Relaxed structures from a DFT study of these cases:
- H2 adsorbed on a full inhibitor layer of methanethiol (bound by MeSH → CH3S* + ½ H2; 6.1 per nm²) on bare Cu(111)
- the reaction CH3S* + H2 → MeSH + H* at a full inhibitor layer of methanethiol (bound by MeSH → CH3S* + ½ H2; 6.1 per nm²) on bare Cu(111)

They can include metastable forms and reference structures, such as a clean host or a free molecule. Learned potentials proposed many of the starting structures, and made any amorphous part.

A slab (C9Cu108H29S9), relaxed in r2SCAN+rVV10 with the first 54 atoms held:
155
Lattice="13.0813 0 0 -6.5407 11.3288 0 0 0 25" pbc="T T F"
Cu 2.907 0 6
Cu 7.267 0 6
Cu 11.628 0 6
Cu 0.727 1.259 6
Cu 5.087 1.259 6
Cu 9.448 1.259 6
Cu -1.454 2.518 6
Cu 2.907 2.518 6
Cu 7.267 2.518 6
Cu 0.727 3.776 6
Cu 5.087 3.776 6
Cu 9.448 3.776 6
Cu -1.454 5.035 6
Cu 2.907 5.035 6
Cu 7.267 5.035 6
Cu -3.634 6.294 6
Cu 0.727 6.294 6
Cu 5.087 6.294 6
Cu -1.454 7.553 6
Cu 2.907 7.553 6
Cu 7.267 7.553 6
Cu -3.634 8.811 6
Cu 0.727 8.811 6
Cu 5.087 8.811 6
Cu -5.814 10.07 6
Cu -1.453 10.07 6
Cu 2.907 10.07 6
Cu 1.454 0 8.056
Cu 5.814 0 8.056
Cu 10.174 0 8.056
Cu -0.727 1.259 8.056
Cu 3.634 1.259 8.056
Cu 7.994 1.259 8.056
Cu 1.454 2.518 8.056
Cu 5.814 2.518 8.056
Cu 10.174 2.518 8.056
Cu -0.727 3.776 8.056
Cu 3.634 3.776 8.056
Cu 7.994 3.776 8.056
Cu -2.907 5.035 8.056
Cu 1.454 5.035 8.056
Cu 5.814 5.035 8.056
Cu -0.727 6.294 8.056
Cu 3.634 6.294 8.056
Cu 7.994 6.294 8.056
Cu -2.907 7.553 8.056
Cu 1.454 7.553 8.056
Cu 5.814 7.553 8.056
Cu -5.087 8.811 8.056
Cu -0.727 8.811 8.056
Cu 3.634 8.811 8.056
Cu -2.907 10.07 8.056
Cu 1.454 10.07 8.056
Cu 5.814 10.07 8.056
Cu 13.067 0.003 10.118
Cu 2.165 1.245 10.132
Cu 6.525 1.249 10.118
Cu 10.888 1.245 10.108
Cu 0.005 2.52 10.083
Cu 4.347 2.51 10.084
Cu 8.726 2.499 10.078
Cu 2.167 3.766 10.137
Cu 6.547 3.755 10.102
Cu 10.886 3.78 10.118
Cu -0.016 5.021 10.13
Cu 4.345 5.023 10.118
Cu 8.707 5.021 10.109
Cu -2.175 6.297 10.082
Cu 2.167 6.287 10.083
Cu 6.546 6.276 10.078
Cu -0.013 7.542 10.136
Cu 4.367 7.531 10.099
Cu 8.706 7.556 10.118
Cu -2.195 8.798 10.133
Cu 2.165 8.8 10.119
Cu 6.529 8.796 10.111
Cu -4.355 10.073 10.083
Cu -0.013 10.062 10.084
Cu 4.366 10.052 10.077
Cu -2.193 11.318 10.138
Cu 2.186 11.306 10.099
Cu 7.315 0.014 12.098
Cu 2.882 2.505 12.145
Cu 7.304 2.501 12.145
Cu 11.615 2.519 12.087
Cu 5.135 3.788 12.1
Cu 0.704 6.28 12.141
Cu 5.128 6.272 12.14
Cu 9.436 6.294 12.085
Cu 2.959 7.563 12.101
Cu -1.476 10.059 12.147
Cu 2.945 10.05 12.143
Cu 7.257 10.069 12.089
Cu 2.86 0.006 12.199
Cu 11.605 0.029 12.158
Cu 0.664 1.225 12.173
Cu 9.45 1.222 12.163
Cu 5.106 1.257 12.172
Cu 0.68 3.782 12.199
Cu 9.422 3.807 12.158
Cu -1.515 5.002 12.172
Cu 2.929 5.032 12.173
Cu 7.266 5.001 12.169
Cu -1.501 7.559 12.199
Cu 7.242 7.578 12.167
Cu -3.695 8.777 12.173
Cu 0.748 8.806 12.171
Cu 5.091 8.773 12.159
S 4.288 2.517 13.908
S 2.108 6.294 13.903
S -0.063 10.065 13.906
S 8.868 2.491 13.974
S -1.53 6.232 14.049
S 6.744 6.287 13.997
S -3.744 10.009 14.05
S 4.515 10.052 13.971
S 0.615 2.455 14.051
H 11.608 1.579 14.949
H -1.476 3.363 14.909
H 9.463 5.349 14.93
H -3.611 7.133 14.937
H -5.832 10.921 14.908
H 4.694 7.126 15.006
H 7.255 9.136 14.964
H 6.957 1.461 15.058
C -0.879 2.476 15.117
H 6.869 3.245 15.132
H 4.777 5.342 15.06
C -3.018 6.238 15.12
H 2.595 9.078 15.09
C -5.233 10.037 15.122
H 2.529 10.864 15.111
C 7.522 2.378 15.224
C 5.339 6.267 15.186
C 3.172 9.992 15.227
H 4.5 0.574 15.344
H 2.341 4.352 15.336
H 0.136 8.135 15.36
C 4.05 1.559 15.457
C 1.884 5.333 15.452
C -0.319 9.119 15.46
H 2.977 1.466 15.624
H 0.813 5.234 15.626
H -1.394 9.025 15.615
H -0.525 2.501 16.149
H 8.002 2.363 16.203
H -2.662 6.232 16.151
H 5.774 6.316 16.184
H 3.655 9.998 16.205
H -4.875 10.071 16.152
H 4.522 2.118 16.264
H 2.357 5.895 16.257
H 0.142 9.686 16.268
H 7.919 5.201 16.867
H 7.801 5.059 17.588

A slab (C9Cu108H29S9), relaxed in r2SCAN+rVV10 with the first 54 atoms held:
155
Lattice="13.0813 0 0 -6.5407 11.3288 0 0 0 25" pbc="T T F"
Cu 2.907 0 6
Cu 7.267 0 6
Cu 11.628 0 6
Cu 0.727 1.259 6
Cu 5.087 1.259 6
Cu 9.448 1.259 6
Cu -1.454 2.518 6
Cu 2.907 2.518 6
Cu 7.267 2.518 6
Cu 0.727 3.776 6
Cu 5.087 3.776 6
Cu 9.448 3.776 6
Cu -1.454 5.035 6
Cu 2.907 5.035 6
Cu 7.267 5.035 6
Cu -3.634 6.294 6
Cu 0.727 6.294 6
Cu 5.087 6.294 6
Cu -1.454 7.553 6
Cu 2.907 7.553 6
Cu 7.267 7.553 6
Cu -3.634 8.811 6
Cu 0.727 8.811 6
Cu 5.087 8.811 6
Cu -5.814 10.07 6
Cu -1.453 10.07 6
Cu 2.907 10.07 6
Cu 1.454 0 8.056
Cu 5.814 0 8.056
Cu 10.174 0 8.056
Cu -0.727 1.259 8.056
Cu 3.634 1.259 8.056
Cu 7.994 1.259 8.056
Cu 1.454 2.518 8.056
Cu 5.814 2.518 8.056
Cu 10.174 2.518 8.056
Cu -0.727 3.776 8.056
Cu 3.634 3.776 8.056
Cu 7.994 3.776 8.056
Cu -2.907 5.035 8.056
Cu 1.454 5.035 8.056
Cu 5.814 5.035 8.056
Cu -0.727 6.294 8.056
Cu 3.634 6.294 8.056
Cu 7.994 6.294 8.056
Cu -2.907 7.553 8.056
Cu 1.454 7.553 8.056
Cu 5.814 7.553 8.056
Cu -5.087 8.811 8.056
Cu -0.727 8.811 8.056
Cu 3.634 8.811 8.056
Cu -2.907 10.07 8.056
Cu 1.454 10.07 8.056
Cu 5.814 10.07 8.056
Cu 13.067 0.003 10.117
Cu 2.165 1.246 10.134
Cu 6.523 1.248 10.118
Cu 10.888 1.245 10.108
Cu 0.004 2.52 10.082
Cu 4.346 2.509 10.084
Cu 8.725 2.498 10.078
Cu 2.167 3.765 10.138
Cu 6.545 3.753 10.098
Cu 10.886 3.78 10.119
Cu -0.016 5.022 10.135
Cu 4.343 5.024 10.117
Cu 8.706 5.019 10.106
Cu -2.175 6.296 10.084
Cu 2.166 6.286 10.083
Cu 6.545 6.275 10.078
Cu -0.013 7.542 10.139
Cu 4.365 7.529 10.098
Cu 8.705 7.556 10.114
Cu -2.195 8.795 10.136
Cu 2.163 8.801 10.118
Cu 6.527 8.798 10.107
Cu -4.355 10.073 10.082
Cu -0.014 10.062 10.084
Cu 4.365 10.051 10.077
Cu -2.194 11.317 10.139
Cu 2.185 11.306 10.099
Cu 7.314 0.013 12.099
Cu 2.885 2.507 12.148
Cu 7.304 2.497 12.145
Cu 11.616 2.519 12.087
Cu 5.135 3.788 12.097
Cu 0.709 6.283 12.15
Cu 5.123 6.274 12.146
Cu 9.431 6.293 12.079
Cu 2.955 7.567 12.097
Cu -1.476 10.056 12.149
Cu 2.944 10.051 12.144
Cu 7.257 10.071 12.087
Cu 2.86 0.006 12.199
Cu 11.606 0.029 12.159
Cu 0.665 1.226 12.172
Cu 9.451 1.22 12.158
Cu 5.105 1.256 12.175
Cu 0.678 3.783 12.199
Cu 9.425 3.806 12.16
Cu -1.516 5.005 12.177
Cu 2.925 5.034 12.171
Cu 7.269 4.995 12.159
Cu -1.497 7.552 12.208
Cu 7.244 7.582 12.157
Cu -3.694 8.776 12.169
Cu 0.745 8.81 12.175
Cu 5.09 8.774 12.157
S 4.291 2.519 13.912
S 2.123 6.3 13.911
S -0.07 10.072 13.912
S 0.611 2.457 14.049
S 8.869 2.497 13.969
S 6.681 6.274 13.968
S -3.752 10.006 14.046
S 4.507 10.051 13.97
S -1.553 6.222 14.066
H -3.686 7.129 14.818
H 11.598 1.58 14.937
H -1.472 3.365 14.924
H 7.229 9.136 14.928
H -5.827 10.921 14.93
H 9.44 5.351 14.966
H 6.954 1.535 15.108
C -0.881 2.47 15.118
H 6.892 3.321 15.118
H 4.775 5.298 15.107
C -3.073 6.272 15.093
H 4.711 7.084 15.137
H 2.59 9.088 15.103
C -5.243 10.02 15.117
H 2.531 10.874 15.12
C 7.534 2.449 15.236
C 5.354 6.211 15.242
C 3.171 10 15.235
H 4.512 0.572 15.34
H 2.407 4.367 15.348
H 0.15 8.129 15.347
C 1.885 5.318 15.445
C 4.046 1.549 15.453
C -0.314 9.108 15.457
H 2.972 1.441 15.607
H 0.816 5.151 15.565
H -1.387 9.003 15.613
H -0.525 2.477 16.149
H -2.749 6.371 16.13
H -4.887 10.014 16.148
H 8.023 2.46 16.21
H 5.849 6.212 16.213
H 3.659 10.006 16.209
H 4.5 2.11 16.269
H 2.281 5.903 16.275
H 0.144 9.672 16.27
H -0.953 5.081 17.252
H -0.979 5.034 17.994

A slab (C9Cu108H27S9), relaxed in r2SCAN+rVV10 with the first 54 atoms held:
153
Lattice="13.0813 0 0 -6.5407 11.3288 0 0 0 25" pbc="T T F"
Cu 2.907 0 6
Cu 7.267 0 6
Cu 11.628 0 6
Cu 0.727 1.259 6
Cu 5.087 1.259 6
Cu 9.448 1.259 6
Cu -1.454 2.518 6
Cu 2.907 2.518 6
Cu 7.267 2.518 6
Cu 0.727 3.776 6
Cu 5.087 3.776 6
Cu 9.448 3.776 6
Cu -1.454 5.035 6
Cu 2.907 5.035 6
Cu 7.267 5.035 6
Cu -3.634 6.294 6
Cu 0.727 6.294 6
Cu 5.087 6.294 6
Cu -1.454 7.553 6
Cu 2.907 7.553 6
Cu 7.267 7.553 6
Cu -3.634 8.811 6
Cu 0.727 8.811 6
Cu 5.087 8.811 6
Cu -5.814 10.07 6
Cu -1.453 10.07 6
Cu 2.907 10.07 6
Cu 1.454 0 8.056
Cu 5.814 0 8.056
Cu 10.174 0 8.056
Cu -0.727 1.259 8.056
Cu 3.634 1.259 8.056
Cu 7.994 1.259 8.056
Cu 1.454 2.518 8.056
Cu 5.814 2.518 8.056
Cu 10.174 2.518 8.056
Cu -0.727 3.776 8.056
Cu 3.634 3.776 8.056
Cu 7.994 3.776 8.056
Cu -2.907 5.035 8.056
Cu 1.454 5.035 8.056
Cu 5.814 5.035 8.056
Cu -0.727 6.294 8.056
Cu 3.634 6.294 8.056
Cu 7.994 6.294 8.056
Cu -2.907 7.553 8.056
Cu 1.454 7.553 8.056
Cu 5.814 7.553 8.056
Cu -5.087 8.811 8.056
Cu -0.727 8.811 8.056
Cu 3.634 8.811 8.056
Cu -2.907 10.07 8.056
Cu 1.454 10.07 8.056
Cu 5.814 10.07 8.056
Cu 13.072 0.006 10.121
Cu 2.171 1.246 10.136
Cu 10.886 1.244 10.103
Cu 6.531 1.254 10.111
Cu 0.005 2.515 10.081
Cu 4.353 2.509 10.083
Cu 8.723 2.503 10.079
Cu 2.166 3.766 10.132
Cu 6.546 3.767 10.119
Cu 10.885 3.781 10.112
Cu -0.015 5.018 10.128
Cu 4.341 5.032 10.112
Cu 8.7 5.029 10.116
Cu -2.172 6.294 10.083
Cu 2.163 6.294 10.082
Cu 6.525 6.268 10.084
Cu -0.012 7.543 10.141
Cu 4.362 7.529 10.117
Cu -4.359 7.555 10.097
Cu -2.196 8.798 10.144
Cu 2.172 8.794 10.131
Cu 6.525 8.801 10.096
Cu -4.352 10.072 10.087
Cu -0.009 10.064 10.084
Cu 4.364 10.054 10.077
Cu -2.188 11.313 10.127
Cu 2.187 11.306 10.096
Cu 7.322 0.017 12.095
Cu 5.124 1.223 12.145
Cu 2.886 2.525 12.147
Cu 11.61 2.518 12.078
Cu 5.111 3.808 12.09
Cu 9.427 3.814 12.148
Cu 2.88 5.056 12.146
Cu -3.633 6.312 12.093
Cu 0.702 6.254 12.145
Cu 2.965 7.543 12.15
Cu 7.259 7.547 12.079
Cu 2.947 10.045 12.139
Cu 7.253 10.059 12.088
Cu 2.869 0.006 12.195
Cu 11.615 0.037 12.151
Cu 0.675 1.23 12.185
Cu 9.453 1.223 12.158
Cu 7.297 2.528 12.15
Cu 0.673 3.776 12.187
Cu -1.513 4.997 12.172
Cu 7.306 5.072 12.223
Cu 5.099 6.292 12.195
Cu -1.495 7.554 12.21
Cu -3.709 8.777 12.199
Cu 0.745 8.797 12.166
Cu 5.114 8.771 12.155
Cu -1.472 10.044 12.151
S 4.35 2.448 13.85
S -0.04 10.059 13.897
S 4.472 10.078 13.948
S 8.829 2.478 13.956
S 2.045 6.551 13.956
S 0.636 2.497 14.056
S 6.144 5.661 14.098
S -1.598 6.219 14.055
S -3.695 10.059 14.07
H 9.163 5.654 14.643
H 7.49 7.653 14.578
H 7.009 9.982 14.722
H 11.631 1.585 14.919
H -1.476 3.372 14.89
H 6.98 1.385 15.086
C -0.872 2.491 15.103
H 2.114 4.446 15.145
H 3.724 5.241 15.124
C -3.119 6.255 15.08
C 6.688 7.111 15.081
H 2.535 10.929 15.135
H 6.887 3.169 15.227
C 2.65 5.391 15.245
H -3.438 7.291 15.183
H 5.836 7.776 15.222
H 2.612 9.141 15.175
C -5.144 10.341 15.162
H 1.313 0.085 15.336
C 7.545 2.301 15.262
C 3.185 10.064 15.261
H 4.155 0.65 15.439
H -0.011 8.131 15.358
C 3.996 1.727 15.495
C -0.337 9.164 15.47
H 2.957 1.949 15.74
H -1.407 9.207 15.676
H 7.047 6.74 16.043
H -0.533 2.515 16.139
H -2.852 5.847 16.056
H -4.952 9.816 16.099
H 4.67 2.191 16.213
H 8.07 2.253 16.217
H 2.432 5.854 16.207
H 3.706 10.108 16.218
H 0.228 9.672 16.251

A slab (C8Cu108H25S8), relaxed in r2SCAN+rVV10 with the first 54 atoms held:
149
Lattice="13.0813 0 0 -6.5407 11.3288 0 0 0 25" pbc="T T F"
Cu 2.907 0 6
Cu 7.267 0 6
Cu 11.628 0 6
Cu 0.727 1.259 6
Cu 5.087 1.259 6
Cu 9.448 1.259 6
Cu -1.454 2.518 6
Cu 2.907 2.518 6
Cu 7.267 2.518 6
Cu 0.727 3.776 6
Cu 5.087 3.776 6
Cu 9.448 3.776 6
Cu -1.454 5.035 6
Cu 2.907 5.035 6
Cu 7.267 5.035 6
Cu -3.634 6.294 6
Cu 0.727 6.294 6
Cu 5.087 6.294 6
Cu -1.454 7.553 6
Cu 2.907 7.553 6
Cu 7.267 7.553 6
Cu -3.634 8.811 6
Cu 0.727 8.811 6
Cu 5.087 8.811 6
Cu -5.814 10.07 6
Cu -1.453 10.07 6
Cu 2.907 10.07 6
Cu 1.454 0 8.056
Cu 5.814 0 8.056
Cu 10.174 0 8.056
Cu -0.727 1.259 8.056
Cu 3.634 1.259 8.056
Cu 7.994 1.259 8.056
Cu 1.454 2.518 8.056
Cu 5.814 2.518 8.056
Cu 10.174 2.518 8.056
Cu -0.727 3.776 8.056
Cu 3.634 3.776 8.056
Cu 7.994 3.776 8.056
Cu -2.907 5.035 8.056
Cu 1.454 5.035 8.056
Cu 5.814 5.035 8.056
Cu -0.727 6.294 8.056
Cu 3.634 6.294 8.056
Cu 7.994 6.294 8.056
Cu -2.907 7.553 8.056
Cu 1.454 7.553 8.056
Cu 5.814 7.553 8.056
Cu -5.087 8.811 8.056
Cu -0.727 8.811 8.056
Cu 3.634 8.811 8.056
Cu -2.907 10.07 8.056
Cu 1.454 10.07 8.056
Cu 5.814 10.07 8.056
Cu 13.073 0.01 10.117
Cu 2.172 1.245 10.138
Cu 6.531 1.244 10.117
Cu 10.886 1.244 10.106
Cu 0.003 2.515 10.085
Cu 4.353 2.506 10.094
Cu 8.719 2.5 10.08
Cu 6.535 3.746 10.101
Cu 2.161 3.763 10.139
Cu 10.885 3.778 10.115
Cu -0.018 5.016 10.134
Cu 4.333 5.013 10.096
Cu 8.723 5.029 10.088
Cu -2.184 6.297 10.103
Cu 2.165 6.291 10.084
Cu 6.536 6.281 10.058
Cu -0.014 7.539 10.142
Cu 4.348 7.547 10.09
Cu -4.351 7.565 10.085
Cu 2.172 8.793 10.138
Cu 6.528 8.795 10.105
Cu -4.352 10.059 10.104
Cu -0.013 10.058 10.084
Cu 4.368 10.054 10.084
Cu -2.191 11.311 10.129
Cu 2.19 11.302 10.098
Cu -2.202 8.791 10.157
Cu 7.326 0.01 12.096
Cu 5.118 1.221 12.147
Cu 11.606 2.522 12.081
Cu 9.401 3.822 12.149
Cu 5.129 3.855 12.137
Cu 2.901 5.059 12.147
Cu 7.253 5.051 12.092
Cu 0.715 6.245 12.148
Cu 5.119 6.282 12.079
Cu 9.41 6.301 12.14
Cu 7.24 7.516 12.121
Cu -1.476 10.035 12.15
Cu 2.963 10.042 12.147
Cu 7.237 10.068 12.075
Cu 11.607 0.038 12.157
Cu 0.674 1.238 12.187
Cu 9.445 1.228 12.157
Cu 2.899 2.525 12.156
Cu 7.286 2.531 12.16
Cu 0.678 3.775 12.201
Cu -1.527 4.998 12.179
Cu -1.475 7.538 12.217
Cu 2.976 7.537 12.157
Cu 5.118 8.743 12.176
Cu 0.752 8.798 12.168
Cu -3.69 11.326 12.193
Cu -3.701 8.777 12.291
H 8.568 7.437 13.095
S 4.39 2.477 13.855
S -0.044 10.06 13.895
S 8.849 2.484 13.968
S 2.09 6.55 13.968
S 4.547 10.072 13.959
S 0.673 2.487 14.069
S -1.58 6.205 14.069
S -3.617 10.146 14.116
H 9.291 5.471 14.835
H 7.357 9.147 14.84
H 11.646 1.609 14.914
H -1.426 3.395 14.901
H -5.77 10.925 14.934
H 3.921 5.325 15.002
H 6.998 1.386 15.092
C -0.84 2.501 15.108
H 2.368 4.449 15.141
H 2.637 9.166 15.137
C -5.158 10.04 15.104
H 2.585 10.955 15.086
H 6.896 3.161 15.245
C 2.856 5.422 15.203
C -3.054 6.201 15.169
H -3.493 7.198 15.187
C 3.22 10.082 15.232
C 7.563 2.301 15.272
H 0.156 8.152 15.373
H 4.491 0.761 15.544
C 4.037 1.75 15.499
C -0.294 9.139 15.464
H 2.955 1.675 15.606
H -1.369 9.059 15.626
H -0.506 2.508 16.146
H 8.085 2.249 16.228
H -2.691 5.933 16.162
H 2.689 5.871 16.182
H -4.86 9.993 16.153
H 3.715 10.123 16.202
H 4.457 2.414 16.254
H 0.176 9.715 16.261

A slab (C8Cu108H25S8), relaxed in r2SCAN+rVV10 with the first 54 atoms held:
149
Lattice="13.0813 0 0 -6.5407 11.3288 0 0 0 25" pbc="T T F"
Cu 2.907 0 6
Cu 7.267 0 6
Cu 11.628 0 6
Cu 0.727 1.259 6
Cu 5.087 1.259 6
Cu 9.448 1.259 6
Cu -1.454 2.518 6
Cu 2.907 2.518 6
Cu 7.267 2.518 6
Cu 0.727 3.776 6
Cu 5.087 3.776 6
Cu 9.448 3.776 6
Cu -1.454 5.035 6
Cu 2.907 5.035 6
Cu 7.267 5.035 6
Cu -3.634 6.294 6
Cu 0.727 6.294 6
Cu 5.087 6.294 6
Cu -1.454 7.552 6
Cu 2.907 7.552 6
Cu 7.267 7.552 6
Cu -3.634 8.811 6
Cu 0.727 8.811 6
Cu 5.087 8.811 6
Cu -5.814 10.07 6
Cu -1.454 10.07 6
Cu 2.907 10.07 6
Cu 1.454 0 8.056
Cu 5.814 0 8.056
Cu 10.174 0 8.056
Cu -0.727 1.259 8.056
Cu 3.634 1.259 8.056
Cu 7.994 1.259 8.056
Cu 1.454 2.518 8.056
Cu 5.814 2.518 8.056
Cu 10.174 2.518 8.056
Cu -0.727 3.776 8.056
Cu 3.634 3.776 8.056
Cu 7.994 3.776 8.056
Cu -2.907 5.035 8.056
Cu 1.454 5.035 8.056
Cu 5.814 5.035 8.056
Cu -0.727 6.294 8.056
Cu 3.634 6.294 8.056
Cu 7.994 6.294 8.056
Cu -2.907 7.552 8.056
Cu 1.454 7.552 8.056
Cu 5.814 7.552 8.056
Cu -5.087 8.811 8.056
Cu -0.727 8.811 8.056
Cu 3.634 8.811 8.056
Cu -2.907 10.07 8.056
Cu 1.454 10.07 8.056
Cu 5.814 10.07 8.056
Cu 6.534 6.28 10.036
Cu 13.074 0.002 10.13
Cu 10.887 1.242 10.107
Cu 2.168 1.251 10.134
Cu 6.531 1.252 10.114
Cu 0 2.512 10.082
Cu 4.351 2.51 10.089
Cu 8.723 2.5 10.083
Cu 2.16 3.76 10.129
Cu 6.545 3.76 10.111
Cu 10.888 3.778 10.112
Cu -0.013 5.021 10.146
Cu 4.352 5.027 10.104
Cu 8.713 5.03 10.1
Cu -2.17 6.296 10.084
Cu 2.163 6.293 10.082
Cu -0.01 7.542 10.148
Cu 4.349 7.538 10.117
Cu 8.715 7.548 10.11
Cu -2.195 8.802 10.13
Cu 2.169 8.793 10.137
Cu 6.529 8.792 10.118
Cu -4.355 10.072 10.084
Cu -0.008 10.063 10.086
Cu 4.368 10.051 10.084
Cu -2.192 11.318 10.13
Cu 2.188 11.305 10.102
Cu 7.316 0.025 12.097
Cu 11.609 2.523 12.08
Cu 5.128 3.825 12.122
Cu 9.413 3.816 12.144
Cu 2.915 5.046 12.107
Cu 7.272 5.071 12.145
Cu -3.621 6.293 12.11
Cu 5.128 6.273 12.139
Cu 7.251 7.509 12.147
Cu 2.947 10.041 12.143
Cu 7.261 10.043 12.105
Cu -1.484 10.057 12.145
Cu 2.857 0.016 12.186
Cu 11.615 0.036 12.158
Cu 0.673 1.235 12.189
Cu 5.117 1.242 12.152
Cu 9.45 1.226 12.165
Cu 2.898 2.528 12.159
Cu 7.293 2.543 12.162
Cu 0.69 3.777 12.2
Cu -1.504 4.993 12.181
Cu 0.724 6.247 12.174
Cu 2.965 7.516 12.177
Cu -1.489 7.563 12.193
Cu -3.708 8.767 12.163
Cu 0.737 8.809 12.176
Cu 5.105 8.756 12.176
H 6.54 6.28 13.145
S 4.355 2.446 13.891
S -0.08 10.068 13.905
S 4.482 10.091 13.949
S 8.822 2.479 13.971
S -1.81 6.25 14.034
S 1.946 6.744 14.023
S -3.809 10.021 14.026
S 0.654 2.491 14.068
H 9.146 5.362 14.843
H -3.94 7.152 14.81
H 11.613 1.626 14.897
H -1.442 3.412 14.895
H 3.821 5.43 14.865
H 7.154 9.213 14.938
H 2.276 4.543 15.006
C -3.354 6.262 15.039
H -5.829 10.991 14.972
H 6.997 1.334 15.093
C -0.866 2.511 15.099
C 2.764 5.512 15.115
C -5.277 10.064 15.13
H 2.564 11.03 15.1
H 2.588 9.241 15.187
C 7.551 2.254 15.285
H 6.871 3.104 15.278
C 3.187 10.15 15.252
H 4.446 0.553 15.391
H -0.03 8.181 15.418
C 4.014 1.55 15.455
C -0.463 9.179 15.466
H 2.933 1.491 15.578
H -1.548 9.125 15.558
H -0.537 2.509 16.139
H 2.648 5.879 16.135
H -3.04 6.283 16.083
H 8.083 2.193 16.234
H -4.899 10.024 16.152
H 3.704 10.203 16.21
H 4.464 2.123 16.266
H -0.031 9.755 16.284
